Relaxed point defects in GaIn4Na5Mg10Te20 (P21)

Each is one defect in a periodic cell, named by the atoms that it adds and removes. Nearby atoms may have rearranged, and its site needn't be the most stable one. Unless it was free, the lattice is the bulk crystal's, which may come from another functional.

Te in place of one Ga atom (Ga3In16Mg40Na20Te81, charge +2, atomic moments summing to 0.6 μB), relaxed in r2SCAN+rVV10:
160
Lattice="0 15.0461 0 -2.6814 0 18.208 20.5352 0 -0.0066" pbc="T T T"
Te 17.943 2.982 -0.003
Na 17.966 7.522 0.046
Te 2.655 14.481 0.23
Te 2.667 6.548 0.271
Na 2.654 11.457 0.25
Te 13.257 2.676 0.644
Te 5.376 2.849 0.614
Te 5.408 10.278 0.619
Mg 5.375 0.06 0.65
Mg 5.301 7.477 0.689
Mg 10.663 3.784 1.125
Te 10.906 6.543 1.099
Te 10.848 14.039 1.107
Mg 10.726 11.245 1.211
Te 13.378 10.346 1.31
In 13.447 14.953 1.295
In 13.459 7.564 1.522
In 18.921 11.262 2.284
Mg 1.096 0.026 2.503
Te 1.051 2.816 2.505
In 19.011 3.807 2.487
Mg 1.199 7.502 2.473
Te 0.989 10.29 2.482
Te 19.032 14.064 2.48
Te 19.095 6.576 2.634
Mg 6.397 3.759 3.044
Mg 6.385 11.251 3.044
Te 6.194 14.061 3.106
Te 6.242 6.553 3.151
Te 9.112 3.002 3.313
Na 9.089 7.499 3.3
Na 9.048 15.007 3.333
Te 9.087 10.523 3.357
Na 14.374 3.447 3.482
Te 14.482 14.5 3.846
Te 14.483 6.555 3.914
Na 14.452 11.469 3.922
Mg 17.206 0.038 4.314
Te 17.226 2.825 4.35
Te 17.213 10.301 4.263
Mg 17.097 7.51 4.357
Te 2.331 6.556 4.836
Te 2.295 14.057 4.797
Mg 2.165 3.764 4.871
Te 4.659 10.137 4.937
Mg 2.092 11.248 4.86
Te 4.705 2.614 4.953
Ga 4.715 15.026 5.041
Ga 4.748 7.508 5.078
In 10.165 3.835 5.774
In 10.181 11.269 5.826
Te 10.214 14.071 5.946
Mg 12.778 0.088 6.005
Te 12.771 2.874 6.004
Te 10.209 6.612 5.959
Mg 12.858 7.482 6.036
Te 12.771 10.279 6.131
Mg 18.199 11.265 6.684
Te 18.086 14.063 6.734
Mg 18.199 3.801 6.764
Te 18.059 6.579 6.786
Te 0.366 3.028 6.905
Na 0.396 7.499 6.951
Te 0.359 10.532 6.951
Na 0.407 15.029 6.951
Te 5.709 6.759 7.422
Te 5.676 14.288 7.392
Na 5.834 3.721 7.527
Na 5.76 11.253 7.513
Mg 8.37 7.545 7.841
Mg 8.358 14.995 7.801
Te 8.673 2.732 7.858
Te 8.601 10.32 7.914
Te 13.877 14.087 8.332
Mg 13.814 3.803 8.395
Te 13.831 6.573 8.494
Mg 13.788 11.297 8.517
Te 16.403 10.347 8.623
In 16.442 0.025 8.727
Te 16.389 2.822 8.659
In 16.421 7.56 8.789
In 1.439 3.785 9.368
In 1.406 11.291 9.435
Mg 4.079 -0.001 9.599
Te 1.461 6.569 9.623
Mg 4.084 7.524 9.599
Te 1.458 14.082 9.614
Te 4.008 2.787 9.73
Te 3.988 10.306 9.753
Mg 9.32 3.827 10.308
Te 9.328 6.586 10.293
Te 9.26 14.078 10.271
Mg 9.463 11.297 10.369
Te 12.021 2.871 10.471
Na 12.121 14.812 10.625
Na 12.107 7.629 10.705
Te 12.191 10.647 10.781
Te 17.495 6.727 11.245
Te 17.473 14.337 11.236
Na 17.502 3.695 11.292
Na 17.484 11.3 11.259
Te -0.196 2.777 11.374
Mg -0.349 0 11.493
Mg -0.35 7.525 11.513
Te -0.23 10.3 11.468
Te 5.122 6.553 12.002
Te 5.111 14.077 12.009
Mg 4.965 3.772 12.143
Mg 5.027 11.283 12.138
Te 7.608 2.832 12.233
In 7.676 0.036 12.316
In 7.694 7.536 12.347
Te 7.654 10.329 12.252
Te 13.174 3.684 13.074
Ga 13.157 11.317 13.139
Te 13.233 13.978 13.288
Te 13.256 6.551 13.363
Mg 15.932 7.56 13.359
Te 15.571 10.33 13.401
Mg 15.854 14.948 13.409
Te 15.9 2.79 13.745
Mg 0.656 3.792 13.792
Mg 0.708 11.247 13.902
Te 0.565 14.045 13.925
Te 0.516 6.55 13.971
Te 3.287 3.005 14.276
Na 3.374 7.462 14.281
Te 3.379 10.504 14.279
Na 3.402 15.017 14.307
Te 8.723 6.675 14.827
Te 8.75 14.388 14.828
Na 8.757 3.621 14.888
Na 8.746 11.348 14.869
Te 11.613 10.33 15.021
Mg 11.319 7.551 15.226
Mg 11.449 14.954 15.2
Te -1.486 2.672 15.332
Te 11.681 2.801 15.425
Te 16.876 6.729 15.829
Te -1.096 10.346 15.849
Mg 16.771 11.15 15.798
Te 16.846 13.942 15.771
In -1.12 14.944 15.917
In -0.988 7.568 16.076
Mg 16.745 4.023 16.157
In 4.291 3.816 16.765
In 4.36 11.253 16.795
Te 6.848 2.775 17.026
Te 4.446 6.593 16.971
Mg 7.084 7.51 16.963
Te 6.969 10.29 17.049
Te 4.451 14.054 16.97
Mg 7.051 15.044 16.975
Te 12.449 6.731 17.632
Mg 12.509 11.15 17.555
Te 12.453 13.949 17.561
Mg 12.765 4.017 17.757
Te 15.187 10.5 18
Na -0.192 3.447 18.109
Na 15.227 14.984 18.072

Te in place of one In atom (Ga4In15Mg40Na20Te81, charge +3), relaxed in r2SCAN+rVV10:
160
Lattice="0 15.0461 0 -2.6814 0 18.208 20.5352 0 -0.0066" pbc="T T T"
Na 2.662 11.263 0.186
Te 2.707 14.293 0.241
Na 2.907 3.613 0.275
Te 2.718 6.674 0.267
Te 5.506 10.323 0.61
Te 5.798 2.709 0.693
Mg 5.338 7.543 0.674
Mg 5.37 14.975 0.674
Te 10.852 14.07 1.018
Mg 10.813 3.852 1.13
Mg 10.75 11.271 1.14
Te 10.826 6.609 1.196
Te 13.363 2.805 1.269
Te 13.377 10.353 1.274
In 13.419 0.006 1.384
In 13.433 7.567 1.441
In 18.976 3.774 2.109
In 18.924 11.268 2.197
Mg 1.137 7.504 2.424
Te 19.042 14.054 2.427
Mg 1.126 15.037 2.434
Te 1.008 2.777 2.473
Te 19.047 6.544 2.463
Te 0.976 10.287 2.482
Mg 6.365 11.257 3.081
Mg 6.207 3.884 3.155
Te 6.251 6.64 3.182
Te 6.202 14.062 3.176
Na 9.05 14.969 3.233
Te 8.995 3.066 3.33
Te 9.106 10.627 3.346
Na 9.094 7.604 3.438
Na 14.448 3.666 3.899
Te 14.483 6.687 3.899
Na 14.428 11.3 3.934
Te 14.433 14.338 3.911
Te 17.283 2.756 4.075
Te 17.247 10.295 4.209
Mg 17.146 15.023 4.209
Mg 17.148 7.521 4.257
Te 2.277 6.534 4.788
Te 2.259 14.055 4.798
Mg 1.965 3.745 4.885
Mg 2.061 11.249 4.851
Te 4.548 2.622 4.957
Te 4.637 10.154 4.983
Ga 4.66 15.03 5.041
Ga 4.671 7.526 5.077
Te 10.158 3.618 5.83
In 10.135 11.405 5.823
Te 10.194 14.254 5.939
Mg 12.932 7.468 6.038
Te 10.235 6.398 6.09
Mg 12.882 15.012 6.112
Te 12.659 10.246 6.161
Mg 18.121 3.834 6.447
Te 13.267 2.812 6.618
Mg 18.206 11.243 6.632
Te 17.998 6.573 6.73
Te 18.051 14.047 6.655
Na 0.35 7.479 6.904
Te 0.348 10.513 6.946
Na 0.371 15.023 6.939
Te 0.201 3.011 6.97
Te 5.615 6.694 7.414
Te 5.673 14.387 7.409
Na 5.66 3.663 7.537
Na 5.734 11.344 7.544
Te 8.552 10.245 7.82
Mg 8.225 7.466 7.897
Mg 8.34 15.035 7.885
Te 15.887 2.622 8.004
Te 8.507 2.852 8.442
Te 13.743 13.882 8.463
Te 13.849 6.792 8.573
Mg 13.785 11.083 8.582
In 16.312 14.821 8.637
Te 16.479 10.39 8.673
In 16.531 7.613 8.85
Mg 13.723 4.137 9.091
In 1.245 3.847 9.432
In 1.334 11.248 9.459
Te 1.4 6.62 9.601
Mg 4.036 7.529 9.611
Te 1.403 14.051 9.59
Mg 3.998 15.032 9.591
Te 3.795 2.771 9.698
Te 3.951 10.306 9.741
Te 9.387 13.89 10.165
Te 9.381 6.784 10.342
Mg 9.463 11.086 10.329
Mg 9.854 4.126 10.606
Te 12.179 10.593 10.833
Na 12.143 14.93 10.775
Na 12.198 7.639 10.937
Na 17.289 3.438 10.989
Te 12.268 2.94 11.059
Te 17.474 6.552 11.239
Te 17.429 14.596 11.164
Na 17.471 11.532 11.333
Te 7.566 2.643 11.374
Mg -0.326 0.077 11.478
Te -0.324 2.86 11.499
Te -0.313 10.284 11.482
Mg -0.405 7.489 11.551
Mg 4.895 3.806 11.995
Te 5.172 6.556 11.975
Te 5.099 14.066 11.971
Mg 4.996 11.259 12.129
In 7.728 14.87 12.122
Te 7.65 10.376 12.32
In 7.713 7.59 12.463
Ga 13.164 11.236 13.206
Te 13.239 13.882 13.348
Mg 15.76 0.018 13.408
Ga 13.253 3.783 13.392
Te 13.275 6.391 13.419
Mg 15.864 7.487 13.363
Te 15.596 10.289 13.376
Te 15.658 2.819 13.458
Mg 0.728 3.773 13.916
Mg 0.679 11.265 13.892
Te 0.546 14.061 13.886
Te 0.618 6.551 13.953
Te 3.447 2.979 14.255
Na 3.441 7.506 14.276
Te 3.365 10.534 14.279
Na 3.381 14.972 14.308
Na 8.72 3.38 14.478
Te 8.747 14.64 14.705
Te 8.752 6.519 14.821
Na 8.826 11.576 14.874
Te 11.576 10.29 15.062
Mg 11.519 0.036 15.172
Te 11.631 2.839 15.177
Mg 11.392 7.478 15.192
Te 16.946 6.569 15.74
Mg 16.771 11.249 15.739
Te 16.944 14.046 15.684
Mg 16.885 3.793 15.779
Te -1.137 10.31 15.778
Te -1.038 2.814 15.851
In -1.015 0.021 15.957
In -0.99 7.525 16.002
In 4.468 3.846 16.727
In 4.449 11.263 16.759
Mg 7.047 0.09 16.926
Mg 7.14 7.479 16.947
Te 7.069 2.878 16.98
Te 4.484 6.614 16.97
Te 7.051 10.277 16.963
Te 4.487 14.062 16.958
Mg 12.501 11.244 17.538
Mg 12.54 3.809 17.635
Te 12.383 6.589 17.633
Te 12.379 14.05 17.595
Te 15.207 2.978 17.875
Te 15.177 10.522 17.922
Na 15.241 7.501 18.039
Na 15.24 14.975 17.992

Te in place of one In atom (Ga4In15Mg40Na20Te81, charge +1), relaxed in r2SCAN+rVV10:
160
Lattice="0 15.0461 0 -2.6814 0 18.208 20.5352 0 -0.0066" pbc="T T T"
Na 2.639 3.718 0.183
Na 2.651 11.237 0.186
Te 2.676 6.746 0.259
Te 2.668 14.268 0.259
Te 5.469 2.766 0.58
Te 5.483 10.303 0.612
Mg 5.336 7.517 0.67
Mg 5.332 15.021 0.664
Mg 10.792 3.777 1.103
Te 10.865 6.549 1.141
Te 10.866 14.067 1.125
Te 13.384 2.799 1.22
Te 13.373 10.33 1.217
Mg 10.75 11.282 1.205
In 13.447 0.005 1.406
In 13.451 7.543 1.408
In 18.912 3.769 2.209
In 18.909 11.289 2.214
Te 19.02 6.554 2.438
Mg 1.108 7.517 2.449
Te 19.017 14.076 2.44
Te 0.962 2.779 2.497
Te 0.96 10.302 2.495
Mg 1.105 15.039 2.451
Mg 6.299 3.762 3.02
Mg 6.391 11.26 3.055
Te 6.193 14.061 3.148
Te 9.022 2.949 3.169
Te 6.212 6.55 3.154
Na 9.049 7.52 3.316
Na 9.051 14.945 3.33
Te 9.101 10.544 3.364
Na 14.457 3.725 3.867
Te 14.483 6.754 3.899
Na 14.442 11.259 3.873
Te 14.473 14.307 3.912
Te 17.282 2.785 4.238
Te 17.27 10.307 4.239
Mg 17.164 0.001 4.281
Mg 17.163 7.526 4.276
Te 2.272 6.54 4.797
Te 2.263 14.061 4.802
Te 4.622 2.611 4.917
Mg 2.053 3.742 4.861
Te 4.626 10.137 4.908
Mg 2.057 11.26 4.859
Ga 4.678 15.023 5.049
Ga 4.683 7.51 5.053
Te 10.126 3.779 5.827
In 10.139 11.307 5.846
Te 10.23 6.731 6.023
Te 10.198 14.113 5.978
Mg 12.931 7.584 6.061
Mg 12.84 14.968 6.077
Te 12.731 10.355 6.192
Te 12.823 2.768 6.282
Mg 18.221 3.784 6.653
Te 18.074 6.563 6.714
Mg 18.212 11.289 6.661
Te 18.081 14.075 6.711
Te 0.359 3.014 6.971
Na 0.395 7.502 6.957
Te 0.361 10.534 6.969
Na 0.394 15.028 6.964
Te 5.654 6.779 7.407
Te 5.653 14.318 7.408
Na 5.686 3.753 7.49
Na 5.701 11.277 7.484
Mg 8.286 7.581 7.903
Te 8.546 10.351 7.918
Mg 8.338 14.963 7.859
Te 8.529 2.759 8.044
Te 16.373 2.795 8.509
Te 13.877 6.592 8.468
Te 13.869 14.077 8.48
Te 16.405 10.346 8.57
Mg 13.784 11.29 8.608
In 16.468 0.002 8.749
Mg 13.809 3.835 8.713
In 16.484 7.559 8.764
In 1.39 3.789 9.457
In 1.392 11.304 9.457
Mg 4.058 0.013 9.626
Te 1.444 6.578 9.626
Mg 4.057 7.54 9.622
Te 1.446 14.096 9.627
Te 3.981 10.322 9.75
Te 3.974 2.796 9.754
Te 9.311 6.586 10.286
Te 9.316 14.075 10.292
Mg 9.507 11.29 10.368
Mg 9.557 3.83 10.453
Na 12.138 7.527 10.742
Te 12.196 3.004 10.839
Te 12.186 10.55 10.807
Na 12.132 15.017 10.75
Na 17.458 3.717 11.192
Te 17.496 6.758 11.238
Na 17.464 11.257 11.236
Te 17.495 14.303 11.235
Mg -0.346 0.009 11.538
Te -0.228 2.793 11.486
Mg -0.35 7.529 11.542
Te -0.224 10.313 11.491
Te 5.132 6.562 12.003
Te 5.125 14.08 12.007
Te 7.624 2.795 12.15
Mg 5.007 3.782 12.134
Mg 5.018 11.293 12.136
Te 7.641 10.341 12.205
In 7.705 15.044 12.345
In 7.704 7.551 12.359
Ga 13.183 3.743 13.185
Ga 13.168 11.259 13.159
Te 13.234 6.371 13.302
Mg 15.799 7.502 13.347
Te 13.236 13.891 13.31
Mg 15.794 15.027 13.348
Te 15.601 2.783 13.392
Te 15.587 10.299 13.393
Mg 0.695 3.766 13.917
Mg 0.701 11.287 13.923
Te 0.589 6.55 13.965
Te 0.587 14.073 13.962
Te 3.376 3.002 14.276
Na 3.423 7.493 14.313
Te 3.381 10.524 14.282
Na 3.422 15.011 14.316
Na 8.783 3.715 14.787
Te 8.758 6.752 14.828
Na 8.792 11.25 14.829
Te 8.761 14.291 14.824
Te 11.641 2.781 15.063
Mg 11.452 7.502 15.139
Te 11.644 10.3 15.056
Mg 11.457 15.025 15.141
Mg 16.756 3.758 15.747
Te 16.895 6.543 15.712
Mg 16.749 11.276 15.745
Te 16.894 14.063 15.707
Te -1.162 2.794 15.761
Te -1.164 10.318 15.763
In -1.054 0.007 15.981
In -1.053 7.532 15.983
In 4.401 3.783 16.759
In 4.41 11.287 16.772
Te 6.982 2.767 17.003
Te 4.483 6.566 16.99
Mg 7.109 7.519 16.97
Te 4.48 14.077 16.986
Mg 7.101 15.028 16.965
Te 6.998 10.302 17.051
Mg 12.523 3.757 17.529
Mg 12.518 11.274 17.526
Te 12.376 6.543 17.581
Te 12.378 14.064 17.582
Te 15.182 2.987 17.937
Te 15.179 10.511 17.939
Na 15.204 7.479 18.018
Na 15.205 14.998 18.017

Te in place of one In atom (Ga4In15Mg40Na20Te81, charge +2, atomic moments summing to 0.6 μB), relaxed in r2SCAN+rVV10:
160
Lattice="0 15.0461 0 -2.6814 0 18.208 20.5352 0 -0.0066" pbc="T T T"
Na 2.668 11.242 0.197
Te 2.69 14.276 0.242
Na 2.782 3.661 0.251
Te 2.722 6.71 0.267
Te 5.643 2.733 0.614
Te 5.513 10.314 0.612
Mg 5.361 7.53 0.679
Mg 5.355 14.989 0.659
Te 10.863 14.068 1.028
Mg 10.791 3.823 1.091
Mg 10.756 11.271 1.15
Te 10.831 6.589 1.188
Te 13.367 2.822 1.288
Te 13.383 10.346 1.278
In 13.425 0.026 1.398
In 13.432 7.555 1.451
In 18.955 3.773 2.142
In 18.91 11.277 2.208
Mg 1.134 7.513 2.43
Te 19.023 14.063 2.43
Mg 1.117 15.025 2.442
Te 0.986 2.767 2.492
Te 19.046 6.549 2.461
Te 0.966 10.295 2.493
Mg 6.273 3.82 3.075
Mg 6.378 11.255 3.079
Te 8.998 2.954 3.177
Te 6.262 6.594 3.174
Te 6.194 14.058 3.157
Te 9.111 10.595 3.349
Na 9.059 14.908 3.256
Na 9.104 7.564 3.444
Te 14.482 6.672 3.91
Na 14.429 11.328 3.935
Te 14.43 14.372 3.934
Na 14.427 3.623 3.973
Te 17.29 2.775 4.129
Te 17.24 10.292 4.22
Mg 17.148 15.042 4.242
Mg 17.144 7.512 4.266
Te 2.284 6.536 4.785
Te 2.272 14.056 4.804
Te 4.594 2.631 4.935
Mg 2.01 3.744 4.877
Mg 2.068 11.248 4.86
Te 4.642 10.137 4.965
Ga 4.677 15.041 5.041
Ga 4.69 7.506 5.067
Te 10.162 3.692 5.825
In 10.135 11.363 5.834
Te 10.197 14.189 5.949
Te 10.262 6.532 6.13
Mg 12.966 7.508 6.065
Mg 12.848 15.033 6.132
Te 12.684 10.279 6.179
Te 12.92 2.853 6.536
Mg 18.153 3.804 6.54
Mg 18.198 11.245 6.648
Te 18.012 6.562 6.73
Te 18.048 14.043 6.677
Na 0.35 7.477 6.904
Na 0.364 15.022 6.933
Te 0.264 3.013 6.962
Te 0.35 10.516 6.953
Te 5.625 6.683 7.41
Te 5.679 14.401 7.415
Na 5.726 3.629 7.545
Na 5.709 11.356 7.527
Mg 8.226 7.508 7.923
Te 8.533 10.283 7.852
Mg 8.365 15.031 7.873
Te 16.013 2.679 8.097
Te 8.645 2.856 8.206
Te 13.794 13.942 8.478
Te 13.862 6.738 8.574
Mg 13.792 11.146 8.601
Te 16.466 10.363 8.665
In 16.359 14.942 8.668
In 16.528 7.581 8.849
Mg 13.733 4.043 8.984
In 1.282 3.834 9.437
In 1.345 11.266 9.461
Mg 4.012 0.015 9.607
Te 1.405 6.614 9.595
Mg 4.04 7.523 9.605
Te 1.413 14.071 9.592
Te 3.839 2.797 9.724
Te 3.954 10.304 9.738
Te 9.357 13.946 10.213
Te 9.37 6.731 10.338
Mg 9.472 11.147 10.347
Mg 9.76 4.034 10.543
Te 12.18 10.561 10.831
Na 12.132 14.972 10.756
Na 17.287 3.439 10.917
Na 12.191 7.583 10.926
Te 12.248 2.973 11.027
Te 17.489 6.56 11.247
Te 17.454 14.525 11.193
Na 17.465 11.488 11.313
Mg -0.329 0.077 11.49
Te -0.322 2.861 11.483
Mg -0.395 7.491 11.544
Te -0.298 10.287 11.486
Te 7.541 2.693 11.582
Te 5.162 6.56 11.977
Te 5.107 14.058 11.974
Mg 4.938 3.797 12.058
Mg 5.007 11.26 12.125
In 7.711 14.959 12.189
Te 7.652 10.355 12.304
In 7.715 7.567 12.45
Ga 13.163 11.243 13.192
Te 13.234 13.888 13.332
Mg 15.765 0.021 13.392
Te 15.653 2.825 13.428
Ga 13.24 3.782 13.363
Te 13.283 6.394 13.433
Mg 15.868 7.488 13.357
Te 15.596 10.291 13.383
Mg 0.71 3.776 13.902
Mg 0.682 11.275 13.896
Te 0.558 14.07 13.899
Te 0.623 6.556 13.953
Te 3.406 2.978 14.254
Na 3.45 7.509 14.277
Te 3.369 10.537 14.278
Na 3.403 14.971 14.303
Na 8.714 3.394 14.434
Te 8.759 14.546 14.745
Te 8.754 6.538 14.828
Na 8.823 11.511 14.861
Te 11.593 10.292 15.064
Mg 11.511 0.031 15.171
Te 11.627 2.834 15.163
Mg 11.394 7.483 15.193
Te 16.951 6.568 15.736
Mg 16.767 11.257 15.743
Te 16.928 14.052 15.689
Te -1.075 2.811 15.817
Mg 16.851 3.789 15.763
Te -1.138 10.317 15.779
In -1.026 0.018 15.958
In -0.99 7.532 15.995
In 4.44 3.822 16.721
In 4.448 11.269 16.76
Mg 7.063 0.084 16.929
Te 7.05 2.87 16.929
Te 4.484 6.595 16.964
Mg 7.138 7.476 16.951
Te 7.045 10.274 16.978
Te 4.493 14.066 16.965
Mg 12.5 11.254 17.54
Mg 12.524 3.804 17.625
Te 12.38 6.588 17.636
Te 12.38 14.059 17.602
Te 15.197 3.001 17.89
Te 15.176 10.518 17.929
Na 15.241 7.488 18.033
Na 15.229 15.004 17.993

Na in place of one Te atom (Ga4In16Mg40Na21Te79, charge +1), relaxed in r2SCAN+rVV10:
160
Lattice="0 15.0461 0 -2.6814 0 18.208 20.5352 0 -0.0066" pbc="T T T"
Na 2.344 11.562 0.136
Na 3.075 3.389 0.218
Te 2.718 6.606 0.2
Te 2.769 14.635 0.235
Mg 5.216 7.766 0.631
Te 5.379 10.655 0.58
Mg 5.263 13.565 0.625
Na 7.796 1.073 1.065
Te 10.889 6.524 1.12
Te 13.4 2.849 1.228
Mg 10.772 3.74 1.162
Te 13.364 10.334 1.217
Te 10.754 14.179 1.171
Mg 10.773 11.376 1.26
In 13.404 0.067 1.424
In 13.457 7.529 1.421
In 18.903 3.785 2.142
In 18.933 11.282 2.2
Mg 1.069 0.085 2.435
Te 0.987 2.868 2.419
Te 19.018 6.57 2.391
Mg 1.134 7.463 2.368
Te 19.027 14.077 2.412
Te 0.993 10.27 2.457
Mg 6.419 4.005 2.727
Te 6.167 6.752 3.068
Te 6.389 14.105 3.135
Mg 6.494 11.244 3.155
Te 9.024 3.027 3.305
Na 9.09 7.509 3.296
Te 9.17 10.546 3.41
Na 9.312 14.983 3.733
Na 14.477 3.722 3.932
Te 14.477 6.767 3.917
Na 14.433 11.235 3.897
Te 14.448 14.289 3.896
Te 17.334 2.784 4.215
Te 17.287 10.3 4.209
Mg 17.143 0.002 4.25
Mg 17.166 7.506 4.265
Te 4.654 2.71 4.52
Te 2.351 14.073 4.669
Mg 2.045 3.803 4.812
Te 2.263 6.598 4.775
Mg 2.099 11.257 4.815
Ga 4.713 0.096 4.921
Te 4.675 10.175 4.971
Ga 4.689 7.522 5.095
In 10.059 3.788 5.883
Te 10.152 6.573 5.953
In 10.143 11.226 5.963
Mg 12.885 0.007 6.103
Mg 12.806 7.483 6.067
Te 12.644 2.79 6.164
Te 12.732 10.275 6.221
Te 10.3 14.006 6.288
Mg 18.21 11.292 6.639
Mg 18.275 3.751 6.653
Te 18.093 6.536 6.694
Te 18.076 14.077 6.677
Na 0.416 14.976 6.842
Na 0.385 7.551 6.943
Te 0.386 10.588 6.925
Te 0.444 2.983 6.972
Te 5.619 14.511 7.335
Na 5.54 3.562 7.361
Te 5.638 6.664 7.391
Na 5.733 11.469 7.52
Mg 8.314 0.08 7.898
Te 8.449 2.859 7.942
Mg 8.307 7.465 7.866
Te 8.471 10.263 7.953
Te 13.853 6.519 8.448
Te 16.391 2.818 8.508
Te 16.406 10.31 8.531
Te 13.924 14.094 8.486
Mg 13.739 3.734 8.58
Mg 13.796 11.304 8.593
In 16.509 0.035 8.747
In 16.444 7.514 8.717
In 1.433 11.333 9.419
In 1.422 3.777 9.491
Te 1.445 14.131 9.546
Te 1.435 6.575 9.592
Mg 4.059 7.521 9.587
Mg 4.042 0.079 9.657
Te 4.009 10.322 9.709
Te 4.013 2.855 9.921
Te 9.303 6.559 10.305
Te 9.196 14.093 10.316
Mg 9.446 3.776 10.411
Mg 9.444 11.297 10.366
Na 12.123 7.564 10.692
Na 12.071 14.964 10.721
Te 12.136 2.977 10.788
Te 12.154 10.604 10.788
Na 17.47 3.703 11.198
Te 17.483 6.759 11.203
Na 17.462 11.262 11.191
Te 17.536 14.306 11.232
Te -0.209 10.352 11.441
Te -0.197 2.779 11.526
Mg -0.38 7.569 11.463
Mg -0.301 15.035 11.524
Te 5.106 6.597 11.999
Mg 4.997 11.259 12.141
Te 5.031 14.072 12.06
Te 7.583 2.84 12.292
Te 7.631 10.339 12.252
In 7.609 0.048 12.362
Mg 4.95 3.834 12.399
In 7.693 7.538 12.362
Ga 13.128 3.741 13.12
Ga 13.154 11.269 13.146
Te 13.204 6.372 13.261
Mg 15.778 7.486 13.314
Te 13.242 13.902 13.319
Mg 15.804 15.037 13.317
Te 15.561 2.786 13.38
Te 15.576 10.294 13.351
Mg 0.719 3.811 13.947
Te 0.534 6.598 13.887
Mg 0.743 11.223 13.902
Te 0.701 14.032 13.937
Na 3.375 0.372 14.245
Te 3.385 10.303 14.261
Na 3.44 7.124 14.452
Te 3.35 3.34 14.716
Te 8.721 6.736 14.849
Te 8.767 14.299 14.8
Na 8.822 11.254 14.851
Te 11.591 2.826 15.041
Na 8.647 3.666 15.01
Mg 11.458 0.031 15.124
Mg 11.428 7.471 15.127
Te 11.658 10.279 15.051
Mg 16.75 3.752 15.728
Te 16.863 6.544 15.699
Mg 16.772 11.269 15.675
Te 16.958 14.065 15.669
In -1.005 0.05 15.846
Te -1.134 2.841 15.814
Te -1.141 10.295 15.757
In -1.066 7.489 15.96
In 4.473 11.282 16.615
Te 4.452 14.109 16.821
Mg 7.154 0.03 16.886
Mg 7.118 7.566 16.998
Te 7.024 10.358 17.114
Te 6.691 2.782 17.182
Te 4.492 6.712 17.216
Mg 12.532 3.774 17.499
Mg 12.498 11.279 17.521
In 3.952 3.89 17.646
Te 12.394 6.566 17.579
Te 12.286 14.071 17.584
Te 15.173 2.931 17.899
Te 15.196 10.59 17.901
Na 15.201 7.565 17.993
Na 15.172 14.919 17.959
